Relaxed structures: AgNbO3/CaSnO3 on KTa0.25Nb0.75O3(001)

Each layer is strained to the substrate's lattice, and an alloy is one ordered cell. In a superlattice, the layers' middles were held while the interfaces relaxed.

Bulk AgNbO3, strained in its (001) plane, started from a⁻a⁻c⁺ tilts (AgNbO3), relaxed in r2SCAN:
{"group": "Pnma", "cell": {"a": 5.649, "b": 7.772, "c": 5.649}, "sites": [["Ag", "4c", 0.0001, 0.75, 0.4962], ["Nb", "4a", 0, 0, 0], ["O", "4c", 0.0002, 0.25, 0.0692], ["O", "8d", 0.2495, 0.0344, 0.7495]]}

Bulk AgNbO3, strained in its (001) plane, started from a⁻a⁻c⁻ tilts (AgNbO3), relaxed in r2SCAN:
{"group": "C2/c", "cell": {"a": 9.568, "b": 5.649, "c": 5.649, "beta": 125.62}, "sites": [["Ag", "4e", 0, 0.2531, 0.25], ["Nb", "4c", 0.25, 0.25, 0], ["O", "4e", 0, 0.1828, 0.75], ["O", "8f", 0.2167, 0.4886, 0.2281]]}

A superlattice of the two layers (11 Ag, 13 Ca, 11 Nb, 72 O and 13 Sn atoms), relaxed in r2SCAN:
120
Lattice="5.649 0 0 0 5.649 0 0 0 46.8799" pbc="T T T"
Sn 2.829 2.794 0.01
Nb 5.616 5.616 0.035
O 3.994 1.028 0.227
O 4.563 3.907 0.223
Ag 0.011 2.705 1.94
O 0.396 5.648 1.943
O 2.401 2.814 1.982
Ag 2.795 5.517 1.95
O 4.388 1.525 3.624
O 4.106 4.352 3.623
Nb 2.848 2.57 3.874
Nb 5.626 5.404 3.904
O 1.592 1.213 4.175
O 1.239 4.052 4.167
O 5.268 0.032 5.83
O 3.198 2.858 5.829
Ag 0.017 2.719 5.857
Ag 2.801 5.54 5.861
O 1.41 1.415 7.505
O 1.415 4.24 7.505
Nb 0 0 7.772
Nb 2.825 2.825 7.772
O 4.234 1.409 8.039
O 4.239 4.234 8.039
O 0.391 0.001 9.715
Ag 2.846 -0.001 9.715
O 2.434 2.825 9.715
Ag 5.628 2.824 9.715
O 4.234 1.409 11.391
O 4.239 4.234 11.391
Nb 0 0 11.658
Nb 2.825 2.825 11.658
O 1.41 1.415 11.925
O 1.415 4.24 11.925
Ag 2.803 0.001 13.601
Ag 0.021 2.825 13.601
O 3.215 2.824 13.601
O 5.258 5.648 13.601
O 1.537 1.273 15.257
O 1.282 4.096 15.274
Nb 0.018 0.202 15.54
Nb 2.807 3.025 15.535
O 4.392 1.552 15.811
O 4.075 4.374 15.81
Ag 2.805 0.094 17.432
O 2.439 2.727 17.479
Ag 0.035 2.894 17.451
O 0.373 5.586 17.478
O 4.408 4.015 19.092
O 4.059 1.154 19.199
Nb 5.625 0.143 19.428
Nb 2.867 3 19.407
O 1.273 1.473 19.73
O 1.674 4.408 19.732
O 3.263 2.672 21.289
O 5.179 5.442 21.304
Ca 2.806 0.298 21.401
Ag 0.031 2.948 21.436
O 1.219 1.616 22.904
O 1.811 4.575 22.99
Sn 2.839 2.832 23.327
Sn 0.047 5.6 23.319
O 4.004 1.145 23.647
O 4.498 3.999 23.803
Ca 2.902 5.382 25.245
O 0.585 0.209 25.29
Ca 5.595 2.535 25.29
O 2.252 3.013 25.29
O 3.973 1.141 26.811
O 4.53 3.951 26.848
Sn 2.833 2.818 27.253
Sn 0.006 5.639 27.252
O 1.146 1.667 27.677
O 1.693 4.491 27.678
Ca 2.761 0.266 29.215
O 3.411 2.599 29.22
Ca 0.066 3.091 29.208
O 5.067 5.432 29.219
O 1.136 1.68 30.764
O 1.689 4.504 30.764
Sn 0 0 31.183
Sn 2.825 2.825 31.183
O 3.96 1.145 31.603
O 4.513 3.969 31.603
O 0.585 0.217 33.145
Ca 5.586 2.553 33.145
O 2.24 3.041 33.145
Ca 2.887 5.378 33.145
O 3.96 1.145 34.688
O 4.513 3.969 34.688
Sn 0 0 35.108
Sn 2.825 2.825 35.108
O 1.136 1.68 35.527
O 1.689 4.504 35.527
Ca 2.762 0.271 37.07
O 3.409 2.608 37.07
Ca 0.063 3.096 37.07
O 5.064 5.432 37.07
O 1.134 1.673 38.615
O 1.689 4.497 38.616
Sn 2.824 2.815 39.032
Sn 5.648 5.641 39.032
O 3.961 1.137 39.459
O 4.511 3.962 39.462
O 0.583 0.197 40.996
Ca 5.583 2.535 41.002
O 2.241 3.021 40.998
Ca 2.887 5.358 40.998
O 3.956 1.109 42.554
O 4.516 3.935 42.567
Sn 2.815 2.789 42.96
Sn 0.005 5.618 42.956
O 1.125 1.655 43.38
O 1.693 4.48 43.378
O 3.378 2.576 44.923
O 5.131 5.44 44.943
Ca 2.771 0.204 44.951
Ca 0.05 3.045 44.953
O 1.571 4.368 46.439
O 1.189 1.475 46.459
